Relaxed structures from a DFT study of these cases:
- an O vacancy with added F near the interface of amorphous HfO2 on amorphous InGaZnO4
- an O vacancy near the interface of amorphous HfO2 on amorphous InGaZnO4

They can include metastable forms and reference structures, such as a clean host or a free molecule. Learned potentials proposed many of the starting structures, and made any amorphous part.

A periodic cell (FGa20Hf40In20O159Zn20, charge +1), relaxed in r2SCAN:
260
Lattice="11 0 0 0 11 0 0 0 26.3517" pbc="T T T"
O 7.86 1.059 0.073
O 6.044 8.413 0.109
In 1.723 9.332 0.233
O 4.371 5.716 0.448
O 5.181 0.1 0.468
Ga 0.862 4.361 0.718
O 3.434 8.285 0.678
In 9.523 2.18 0.898
O 10.368 5.609 0.883
Zn 5.248 2.032 1.012
O 0.217 7.977 1.127
O 7.615 9.79 1.547
Zn 6.988 7.522 1.582
O 7.18 5.446 1.699
In 4.845 9.588 1.828
In 1.884 1.067 1.91
In 9.697 9.6 1.853
O 0.753 10.313 1.851
O 0.756 2.867 1.983
O 1.844 5.394 1.979
Zn 7.275 0.612 2.093
O 3.665 2.176 2.198
Ga 8.996 5.524 2.236
In 3.635 6.634 2.201
O 8.792 7.474 2.296
O 6.621 2.433 2.392
Ga 0.657 6.794 2.484
O 9.27 0.852 2.63
O 9.221 3.674 2.643
O 5.369 7.764 2.771
O 3.205 10.473 2.832
Zn 2.95 3.806 2.861
Zn 6.197 4.228 2.905
O 1.99 7.844 3.156
O 5.839 10.873 3.411
O 4.516 4.919 3.464
O 10.462 5.946 3.639
Ga 1.622 9.642 3.57
Zn 4.231 0.965 3.719
In 0.105 3.862 3.787
Zn 8.149 2.484 3.877
O 10.345 9.314 3.92
O 1.223 0.657 4.093
O 7.692 5.988 4.536
In 9.128 7.631 4.492
In 10.191 0.392 4.584
O 2.003 4.015 4.555
In 5.824 7.178 4.716
Ga 6.826 10.389 4.852
O 3.714 6.887 4.964
O 7.293 8.663 5.001
O 6.776 3.299 5.072
O 8.165 0.692 5.211
O 10.159 2.643 5.164
O 3.752 1.746 5.409
O 2.087 9.492 5.435
In 3.651 4.857 5.499
Ga 7.279 4.84 5.926
In 2.021 0.656 6.084
Zn 5.438 2.194 6.08
Ga 3.032 8.081 6.131
O 5.665 5.665 6.333
O 5.995 0.117 6.351
O 9.929 7.564 6.44
O 10.957 10.771 6.499
Zn 0.406 8.848 6.726
O 4.749 8.572 6.771
Ga 10.602 3.056 6.905
Ga 7.741 0.989 7.066
O 0.126 4.773 7.252
O 8.365 4.927 7.421
O 1.828 7.502 7.383
O 3.251 4.543 7.494
Ga 9.829 6.086 7.464
Ga 4.874 10.241 7.524
O 0.957 1.939 7.599
O 6.484 2.256 7.73
Zn 5.582 7.061 7.691
O 3.141 10.829 7.747
O 9.191 2.155 7.754
Zn 1.725 5.677 8.021
O 8.481 10.596 8.03
In 10.404 0.41 8.463
O 7.138 7.371 8.797
O 0.669 9.596 8.846
In 7.837 3.428 8.982
Zn 1.968 2.365 9.115
Ga 4.188 4.572 9.117
O 5.718 10.565 9.108
O 4.538 6.522 9.21
O 10.455 6.626 9.183
In 7.609 9.264 9.267
Ga 2.433 10.087 9.301
Zn 5.497 1.585 9.424
O 3.832 2.738 9.511
O 6.04 4.423 9.689
O 2.461 5.493 9.989
Ga 0.04 8.268 9.967
O 3.748 9.07 10.107
O 2.054 0.552 10.318
O 9.406 3.864 10.302
O 7.235 1.982 10.403
O 10.002 0.813 10.486
In 6.372 6.323 10.458
Ga 3.284 7.241 10.475
O 9.394 8.838 10.537
Ga 9.792 5.613 10.578
O 1.244 2.939 10.895
O 1.519 7.905 11.032
Ga 5.06 10.147 11.127
O 6.904 9.65 11.23
In 8.194 0.396 11.405
O 5.013 1.02 11.388
O 8.256 6.207 11.395
Ga 1.806 4.61 11.512
Zn 0.565 0.355 11.573
In 3.189 1.941 11.572
O 0.114 5.325 11.826
O 4.704 6.759 11.827
Zn 6.334 2.635 12.031
In 10.307 3.154 12.1
O 3.485 4.007 12.073
In 8.763 8.1 12.417
O 0.349 9.826 12.651
O 4.488 9.568 12.801
Ga 4.538 5.225 12.856
Ga 1.143 8.215 12.945
O 7.487 1.44 13.083
O 6.143 4.269 13.053
F 8.633 10.08 13.098
O 10.754 1.455 13.16
O 2.632 0.988 13.333
O 2.098 6.587 13.404
O 10.484 7.375 13.372
O 1.18 3.804 13.517
Zn 7.795 5.463 13.49
O 7.218 7.343 13.516
Zn 5.588 8.21 13.478
O 9.482 4.415 13.793
Hf 0.261 5.596 14.086
Zn 3.325 10.293 14.135
Zn 10.363 10.638 14.073
Hf 1.391 2.057 14.479
O 4.311 5.499 14.675
O 1.926 8.78 14.698
Hf 7.292 0.989 14.98
O 5.549 2.243 15.245
Hf 3.01 7.087 15.275
O 4.761 8.143 15.294
O 0.641 0.267 15.536
Hf 5.652 4.223 15.463
O 7.385 5.077 15.466
O 8.927 10.893 15.466
O 1.665 5.596 15.816
O 10.211 5.968 15.821
O 5.949 10.764 15.848
O 8.379 2.378 15.882
O 2.816 2.558 15.877
O 0.055 2.772 15.922
O 3.26 10.67 16.052
Hf 9.173 4.265 16.156
Hf 9.998 1.147 16.641
Hf 4.398 1.206 16.631
Hf 1.33 9.7 16.73
Hf 5.799 8.964 16.836
O 7.499 8.017 16.941
O 2.389 7.828 17.133
O 10.779 8.237 17.109
O 5.428 4.364 17.389
Hf 0.564 6.385 17.411
Hf 1.722 3.349 17.485
O 10.847 4.332 17.645
O 8.285 4.683 17.904
O 10.467 10.586 17.863
O 5.047 7.385 17.961
O 5.817 1.478 18.064
Hf 9.035 8.767 18.153
O 3.437 2.297 18.296
Hf 6.727 6.117 18.262
O 9.302 1.97 18.353
O 2.237 10.274 18.364
O 2.075 5.153 18.545
O 0.989 1.955 18.632
O 5.056 9.923 18.551
O 7.927 10.399 18.572
Hf 3.508 8.502 19.063
Hf 5.197 3.221 19.19
O 8.094 7.23 19.249
Hf 9.789 3.789 19.309
O 10.563 6.153 19.3
Hf 9.645 0.416 19.69
Hf 2.515 0.843 19.73
O 1.639 7.792 19.711
Hf 6.282 0.249 19.771
O 5.812 5.307 19.779
O 9.962 8.967 19.987
O 6.818 2.523 20.189
O 4.53 1.276 20.391
Hf 1.358 5.784 20.367
O 8.576 4.799 20.506
O 0.499 0.188 20.636
O 2.962 9.938 20.641
O 0.384 4.05 20.702
O 4.236 7.605 20.694
O 9.655 2.224 20.797
O 4.133 3.831 20.809
O 8.074 0.178 20.945
Hf 9.245 6.691 20.931
Hf 0.763 9.136 21.077
O 2.24 2.024 21.399
O 5.962 9.919 21.461
Hf 4.647 5.719 21.634
Hf 7.534 3.553 21.769
O 0.14 7.03 21.757
Hf 0.35 2.268 21.9
O 7.905 7.829 21.887
O 2.517 5.923 21.989
Hf 4.108 2.34 22.34
O 6.495 5.202 22.319
Hf 4.16 9.229 22.285
Hf 7.876 9.78 22.418
O 2.064 8.683 22.623
O 10.063 9.566 22.575
O 8.941 5.612 22.849
O 4.005 0.232 22.851
O 6.146 2.433 22.887
O 5.074 7.389 23.113
O 4.134 4.298 23.229
O 8.7 2.898 23.294
O 0.587 0.834 23.46
O 0.398 3.426 23.531
Hf 1.517 6.953 23.464
Hf 7.24 6.722 23.577
O 8.499 0.117 24.027
O 7.24 8.764 24.132
O 3.251 2.131 24.308
Hf 9.672 4.435 24.377
Hf 10.383 10.43 24.388
O 3.945 9.275 24.522
O 6.107 0.312 24.565
Hf 7.29 2.002 24.599
O 0.079 6.032 24.612
O 2.941 6.342 24.713
Hf 4.11 0.252 24.881
O 5.884 5.844 24.903
O 0.593 8.639 24.894
Hf 1.189 2.071 25.014
Hf 3.99 4.354 25.197
O 8.487 6.344 25.256
Hf 4.572 7.424 25.328
O 8.228 3.608 25.649
O 5.561 3.069 25.74
Hf 7.252 10.036 25.801
O 10.779 0.813 25.93
O 10.735 3.349 25.929
Hf 10.145 7.289 25.883
O 9.286 9.263 25.922
O 2.249 3.697 26.02
O 2.368 0.402 26.117
Zn 6.836 4.832 26.26

A periodic cell (FGa20Hf40In20O159Zn20, charge +1), relaxed in r2SCAN:
260
Lattice="11 0 0 0 11 0 0 0 26.3517" pbc="T T T"
O 7.881 1.043 0.06
O 6.054 8.4 0.107
In 1.721 9.317 0.238
O 4.375 5.709 0.442
O 5.182 0.088 0.472
Ga 0.872 4.339 0.719
O 3.436 8.269 0.673
In 9.539 2.16 0.894
O 10.383 5.602 0.89
Zn 5.227 2.026 0.994
O 0.207 7.967 1.123
O 7.632 9.779 1.536
Zn 6.978 7.502 1.593
O 7.185 5.433 1.678
In 4.839 9.568 1.824
In 1.884 1.045 1.908
In 9.696 9.557 1.861
O 0.739 10.301 1.854
O 0.746 2.841 1.985
O 1.842 5.363 1.996
Zn 7.26 0.599 2.062
O 3.657 2.158 2.201
Ga 8.996 5.516 2.234
In 3.634 6.604 2.207
O 8.784 7.459 2.311
O 6.614 2.427 2.357
Ga 0.65 6.771 2.475
O 9.224 3.67 2.642
O 9.243 0.878 2.661
O 5.358 7.748 2.785
O 3.199 10.448 2.837
Zn 2.948 3.78 2.898
Zn 6.177 4.22 2.862
O 1.984 7.828 3.136
O 5.848 10.862 3.403
O 4.51 4.885 3.469
O 10.459 5.936 3.648
Ga 1.611 9.618 3.577
Zn 4.232 0.942 3.713
Zn 8.135 2.455 3.83
In 0.1 3.848 3.79
O 10.328 9.299 3.931
O 1.221 0.626 4.098
O 7.663 5.983 4.527
In 9.118 7.607 4.517
In 10.188 0.388 4.59
O 1.991 3.991 4.592
In 5.786 7.172 4.748
Ga 6.835 10.374 4.846
O 3.67 6.811 4.961
O 7.283 8.645 5.002
O 6.789 3.247 5.052
O 8.172 0.661 5.247
O 10.198 2.648 5.207
O 3.74 1.732 5.399
O 2.056 9.435 5.441
In 3.649 4.793 5.553
Ga 7.267 4.803 5.882
In 2.017 0.634 6.086
Zn 5.434 2.158 6.062
Ga 2.991 8.009 6.126
O 5.972 0.083 6.338
O 5.637 5.584 6.321
O 9.911 7.532 6.477
O 10.957 10.748 6.495
O 4.745 8.468 6.723
Zn 0.388 8.808 6.754
Ga 10.627 3.074 6.948
Ga 7.729 0.978 7.086
O 8.335 4.9 7.392
O 1.817 7.448 7.416
O 0.061 4.782 7.466
Ga 4.858 10.143 7.468
O 0.989 1.933 7.618
O 3.268 4.483 7.581
Ga 9.749 6.117 7.588
O 6.45 2.238 7.717
Zn 5.546 6.954 7.712
O 3.126 10.731 7.713
O 9.185 2.175 7.771
Zn 1.744 5.62 8.079
O 8.444 10.626 8.127
In 10.407 0.409 8.423
O 7.195 7.257 8.672
In 7.784 3.469 8.907
O 0.575 9.551 8.851
O 5.718 10.401 9.054
Zn 2.019 2.276 9.171
Ga 4.196 4.521 9.248
O 4.505 6.431 9.249
In 7.524 9.18 9.238
O 10.217 6.71 9.342
Ga 2.366 9.989 9.253
Zn 5.482 1.382 9.434
O 3.926 2.667 9.566
O 6.094 4.462 9.996
O 3.626 8.891 10.005
O 2.401 5.388 10.112
Ga 10.877 8.358 10.083
O 2.164 0.457 10.299
O 7.158 1.958 10.282
O 10.129 0.918 10.413
In 6.316 6.573 10.532
Ga 3.15 7.126 10.534
O 9.024 3.921 10.588
O 9.239 9.089 10.638
Ga 9.643 5.646 10.751
O 1.329 2.753 10.954
O 1.376 7.893 11.069
O 6.478 8.744 11.08
Ga 4.91 9.828 11.096
In 8.342 0.647 11.287
O 5.067 0.656 11.321
Zn 0.678 0.585 11.573
In 3.393 1.822 11.586
Ga 1.716 4.408 11.632
O 8.176 6.37 11.588
Zn 6.765 3.31 11.694
O 0.005 5.2 11.896
O 4.549 6.723 11.876
O 3.485 3.895 12.166
In 9.926 3.209 12.427
In 8.612 8.301 12.496
O 0.22 9.9 12.528
O 4.232 9.398 12.782
O 7.944 2.029 12.878
Ga 4.479 5.201 12.88
F 7.777 10.41 12.914
Ga 1.059 8.296 12.95
O 6.197 4.477 13.134
O 10.799 1.523 13.177
O 2.625 0.991 13.333
O 2.006 6.667 13.438
O 10.391 7.45 13.355
Zn 5.516 8.222 13.478
O 1.158 3.892 13.592
Zn 7.751 5.741 13.714
O 7.236 7.606 13.816
O 9.385 4.558 13.971
Zn 10.424 10.696 14.009
Hf 0.226 5.694 14.134
Zn 3.297 10.304 14.161
Hf 1.432 2.115 14.483
Hf 7.335 1.071 14.668
O 4.266 5.527 14.703
O 1.835 8.852 14.711
O 5.596 2.276 15.088
O 8.94 10.938 15.208
Hf 2.98 7.139 15.259
O 4.712 8.211 15.314
Hf 5.646 4.256 15.436
O 0.659 0.307 15.514
O 7.337 5.197 15.657
O 6.068 10.837 15.726
O 8.337 2.374 15.771
O 1.643 5.654 15.823
O 2.854 2.615 15.865
O 0.028 2.768 15.91
O 10.19 6.007 15.901
O 3.322 10.723 16.063
Hf 9.185 4.272 16.207
Hf 9.948 1.141 16.544
Hf 4.49 1.251 16.557
Hf 1.302 9.727 16.731
Hf 5.835 9.034 16.782
O 7.508 8.036 16.925
O 2.393 7.858 17.125
O 10.795 8.25 17.129
O 5.368 4.296 17.357
Hf 1.758 3.351 17.509
Hf 0.595 6.408 17.451
O 10.88 4.332 17.645
O 10.464 10.602 17.77
O 5.084 7.409 17.916
O 5.846 1.476 18.035
O 8.3 4.625 17.959
Hf 9.031 8.74 18.144
Hf 6.739 6.113 18.177
O 9.328 1.971 18.279
O 3.462 2.27 18.273
O 2.23 10.269 18.359
O 5.084 9.933 18.51
O 7.948 10.398 18.522
O 2.106 5.143 18.557
O 1.016 1.992 18.687
Hf 3.539 8.498 19.024
Hf 5.213 3.211 19.171
O 8.113 7.188 19.218
Hf 9.827 3.761 19.306
O 10.578 6.133 19.314
Hf 9.679 0.401 19.633
Hf 6.31 0.249 19.747
Hf 2.554 0.838 19.706
O 5.836 5.29 19.717
O 1.657 7.771 19.682
O 9.983 9 19.952
O 6.84 2.496 20.169
O 4.557 1.269 20.376
Hf 1.377 5.769 20.383
O 8.626 4.758 20.533
O 0.523 0.17 20.613
O 2.998 9.922 20.615
O 9.695 2.185 20.748
O 0.41 4.038 20.725
O 4.259 7.59 20.658
O 4.156 3.825 20.797
O 8.111 0.154 20.9
Hf 9.253 6.656 20.93
Hf 0.788 9.125 21.047
O 2.266 1.999 21.394
O 5.985 9.918 21.437
Hf 4.668 5.716 21.603
Hf 7.526 3.535 21.748
O 0.154 7.025 21.746
Hf 0.374 2.232 21.877
O 7.915 7.818 21.86
O 2.542 5.929 21.991
Hf 4.121 2.329 22.333
O 6.51 5.199 22.291
Hf 4.182 9.22 22.261
Hf 7.902 9.77 22.387
O 2.08 8.683 22.601
O 10.079 9.549 22.561
O 4.028 0.218 22.842
O 6.156 2.413 22.88
O 8.954 5.627 22.858
O 5.088 7.38 23.091
O 4.148 4.285 23.218
O 8.713 2.885 23.254
O 0.606 0.81 23.45
O 0.405 3.393 23.521
Hf 1.528 6.961 23.461
Hf 7.246 6.72 23.566
O 8.512 0.111 24.003
O 7.254 8.759 24.11
O 3.259 2.112 24.3
Hf 9.691 4.41 24.348
Hf 10.395 10.413 24.372
O 3.959 9.259 24.51
O 6.117 0.298 24.57
Hf 7.311 1.98 24.58
O 0.089 6.015 24.598
O 2.948 6.335 24.706
Hf 4.12 0.233 24.873
O 5.888 5.835 24.889
O 0.61 8.621 24.884
Hf 1.199 2.057 25.004
Hf 4 4.344 25.186
O 8.485 6.341 25.261
Hf 4.577 7.413 25.323
O 8.239 3.593 25.612
O 5.568 3.061 25.729
Hf 7.268 10.015 25.789
O 10.788 0.801 25.918
O 10.743 3.34 25.925
Hf 10.151 7.268 25.868
O 9.297 9.245 25.902
O 2.259 3.682 26.015
O 2.376 0.38 26.116
Zn 6.859 4.823 26.234

A periodic cell (FGa20Hf40In20O159Zn20, net moment 1 μB), relaxed in r2SCAN:
260
Lattice="11 0 0 0 11 0 0 0 26.3517" pbc="T T T"
O 7.858 1.046 0.002
O 6.07 8.4 0.074
In 1.736 9.346 0.221
O 5.187 0.087 0.427
O 4.393 5.724 0.415
Ga 0.878 4.387 0.722
O 3.446 8.284 0.663
O 10.363 5.623 0.836
In 9.451 2.222 0.871
Zn 5.262 2.03 0.997
O 0.223 7.993 1.12
O 7.614 9.803 1.515
Zn 6.989 7.546 1.61
O 7.192 5.464 1.711
In 4.859 9.594 1.82
O 0.765 10.331 1.828
In 1.894 1.092 1.913
In 9.702 9.621 1.857
O 0.859 2.939 2.027
O 1.851 5.449 1.966
Zn 7.292 0.609 2.103
O 3.694 2.189 2.189
Ga 9.021 5.548 2.199
In 3.679 6.604 2.221
O 6.708 2.451 2.29
O 8.8 7.495 2.292
Ga 0.688 6.844 2.503
O 9.292 0.854 2.593
O 9.259 3.699 2.621
O 5.373 7.785 2.794
O 3.228 10.506 2.784
Zn 2.924 3.799 2.898
Zn 6.219 4.201 2.908
O 2.026 7.881 3.167
O 4.523 4.874 3.417
O 5.853 10.903 3.404
O 10.466 5.982 3.624
Ga 1.664 9.684 3.554
Zn 4.24 0.987 3.719
In 0.114 3.903 3.816
Zn 8.216 2.491 3.882
O 10.351 9.311 3.92
O 1.252 0.653 4.08
In 9.124 7.631 4.518
In 10.225 0.381 4.584
O 2.005 4.065 4.624
O 7.641 6.018 4.604
In 5.814 7.206 4.786
Ga 6.843 10.411 4.851
O 6.784 3.284 5.017
O 3.734 6.766 4.952
O 7.304 8.686 4.957
O 10.144 2.604 5.107
O 8.191 0.693 5.203
O 3.765 1.787 5.412
O 2.221 9.541 5.379
In 3.753 4.701 5.565
Ga 7.23 4.808 5.933
Ga 3.057 8.059 6.014
In 2.089 0.618 6.105
Zn 5.477 2.155 6.099
O 5.998 0.097 6.354
O 5.595 5.544 6.439
O 9.884 7.551 6.492
O 0.042 10.752 6.493
O 4.782 8.47 6.726
Zn 0.373 8.826 6.76
Ga 10.603 2.995 6.859
Ga 7.832 0.969 7.085
O 10.994 4.773 7.052
O 1.801 7.463 7.197
O 8.282 4.91 7.446
O 1.043 1.968 7.525
Zn 1.636 5.64 7.516
Ga 9.723 6.079 7.532
Ga 4.947 10.129 7.524
O 6.541 2.221 7.729
O 9.236 2.144 7.771
O 3.095 4.465 7.826
Zn 5.507 6.974 7.799
O 3.224 10.735 7.798
O 8.581 10.531 7.944
In 10.503 0.383 8.463
O 7.16 7.344 8.706
Zn 2.246 2.788 8.752
O 0.737 9.425 8.786
In 7.763 3.507 8.978
O 5.852 10.393 9.098
O 10.489 6.435 9.238
O 4.408 6.5 9.343
In 7.724 9.26 9.28
Ga 2.482 9.951 9.325
Zn 5.645 1.361 9.399
O 4.08 2.668 9.515
Ga 4.249 4.581 9.451
Ga 0.083 8.118 9.925
O 6.087 4.538 10.083
O 3.79 8.979 10.224
O 1.995 0.274 10.429
O 10.066 0.649 10.417
O 7.31 2.012 10.388
O 9.333 3.791 10.359
O 9.453 8.742 10.433
O 1.506 2.913 10.59
In 6.42 6.638 10.569
Ga 9.771 5.495 10.731
Ga 3.339 7.221 10.82
O 3.064 5.271 11.07
O 1.503 7.902 11.126
O 6.741 8.799 11.156
Ga 5.185 9.918 11.193
O 5.047 0.783 11.301
In 3.149 1.711 11.399
O 8.313 6.299 11.508
Zn 0.504 0.168 11.613
In 9.159 2.044 11.605
Ga 1.541 4.351 11.649
In 6.081 2.766 11.916
O 0.132 5.472 11.916
O 4.822 6.829 12.102
In 8.766 8.439 12.362
O 4.133 3.272 12.458
Ga 4.358 5.103 12.738
O 10.878 9.658 12.671
O 4.681 9.569 12.942
Ga 0.988 8.188 13.027
O 10.635 1.451 13.091
O 7.615 1.975 13.089
O 2.425 0.836 13.242
O 6.231 4.546 13.201
F 7.998 10.357 13.198
Zn 7.922 5.473 13.297
O 1.375 3.836 13.469
O 2.039 6.635 13.463
O 10.349 7.354 13.608
Zn 5.687 8.102 13.621
O 7.523 7.496 13.768
Zn 10.146 10.73 14.049
O 9.451 4.525 14.071
Hf 0.228 5.554 14.106
Zn 3.383 10.313 14.072
Hf 1.27 2.031 14.338
O 4.171 5.392 14.625
O 1.953 8.83 14.628
Hf 7.283 0.945 14.762
O 5.566 2.268 15.164
Hf 3.048 7.056 15.227
Hf 5.689 4.272 15.335
Zn 8.614 7.175 15.315
O 4.827 8.064 15.401
O 8.84 10.858 15.491
O 0.504 0.232 15.569
O 7.364 5.271 15.683
O 2.702 2.468 15.813
O 1.574 5.627 15.819
O 5.9 10.796 15.756
O 8.309 2.326 15.855
O 10.986 2.759 15.863
O 10.097 6.095 15.973
O 3.23 10.693 16
Hf 9.169 4.197 16.169
Hf 4.393 1.238 16.54
Hf 9.894 1.149 16.643
Hf 1.429 9.691 16.571
O 7.64 7.95 16.77
Hf 5.926 9.101 16.95
O 2.426 7.81 17.091
O 10.787 8.333 17.117
O 5.371 4.341 17.314
Hf 1.68 3.311 17.418
Hf 0.598 6.454 17.459
O 10.851 4.35 17.584
O 5.796 1.504 18.006
O 8.295 4.628 17.96
O 5.181 7.494 18.024
O 10.042 10.634 17.995
O 3.391 2.287 18.243
Hf 6.719 6.032 18.165
Hf 8.992 8.773 18.205
O 7.347 9.997 18.32
O 2.051 10.265 18.328
O 9.285 2.088 18.358
O 2.078 5.125 18.519
O 4.783 10.059 18.45
O 0.914 1.915 18.596
Hf 3.492 8.497 19.012
Hf 5.162 3.226 19.13
O 8.074 7.165 19.177
Hf 9.807 3.898 19.303
O 10.569 6.085 19.302
O 1.614 7.747 19.625
Hf 6.208 0.246 19.667
Hf 9.766 0.624 19.737
Hf 2.499 0.816 19.672
O 5.818 5.253 19.717
O 9.957 8.77 20.004
O 6.781 2.489 20.155
O 4.487 1.27 20.34
Hf 1.405 5.765 20.36
O 8.594 4.837 20.549
O 0.517 0.178 20.641
O 2.933 9.908 20.584
O 8.111 0.049 20.655
O 0.439 4.054 20.702
O 4.219 7.596 20.655
O 4.109 3.839 20.772
O 9.634 2.331 20.874
Hf 9.251 6.752 20.911
Hf 0.765 9.098 21.039
O 2.232 2.014 21.356
O 5.952 9.968 21.417
Hf 4.663 5.715 21.603
Hf 7.513 3.544 21.714
O 0.179 7.02 21.738
O 7.854 7.859 21.823
Hf 0.383 2.349 21.937
O 2.542 5.931 21.987
Hf 4.097 2.337 22.298
O 6.513 5.214 22.283
Hf 4.153 9.225 22.253
Hf 7.867 9.804 22.341
O 10.066 9.58 22.517
O 2.066 8.688 22.587
O 3.984 0.224 22.814
O 6.132 2.417 22.835
O 8.974 5.728 22.873
O 5.078 7.407 23.078
O 4.15 4.296 23.196
O 8.644 2.999 23.309
O 0.582 0.875 23.448
Hf 7.247 6.751 23.549
Hf 1.519 6.964 23.456
O 0.396 3.482 23.552
O 8.501 0.165 23.911
O 7.267 8.8 24.07
O 3.239 2.135 24.264
Hf 10.36 10.46 24.349
Hf 9.649 4.491 24.406
O 6.1 0.322 24.522
O 3.942 9.277 24.496
Hf 7.25 2.041 24.589
O 0.084 6.064 24.613
O 2.951 6.34 24.687
Hf 4.105 0.26 24.848
O 5.894 5.851 24.864
O 0.598 8.666 24.871
Hf 1.184 2.075 25.032
Hf 3.993 4.361 25.168
O 8.479 6.357 25.267
Hf 4.574 7.428 25.321
O 5.556 3.053 25.691
O 8.224 3.622 25.692
Hf 7.238 10.048 25.77
O 10.759 0.821 25.901
O 10.739 3.357 25.947
Hf 10.146 7.326 25.876
O 9.277 9.291 25.875
O 2.253 3.715 25.998
O 2.366 0.431 26.092
Zn 6.841 4.894 26.264
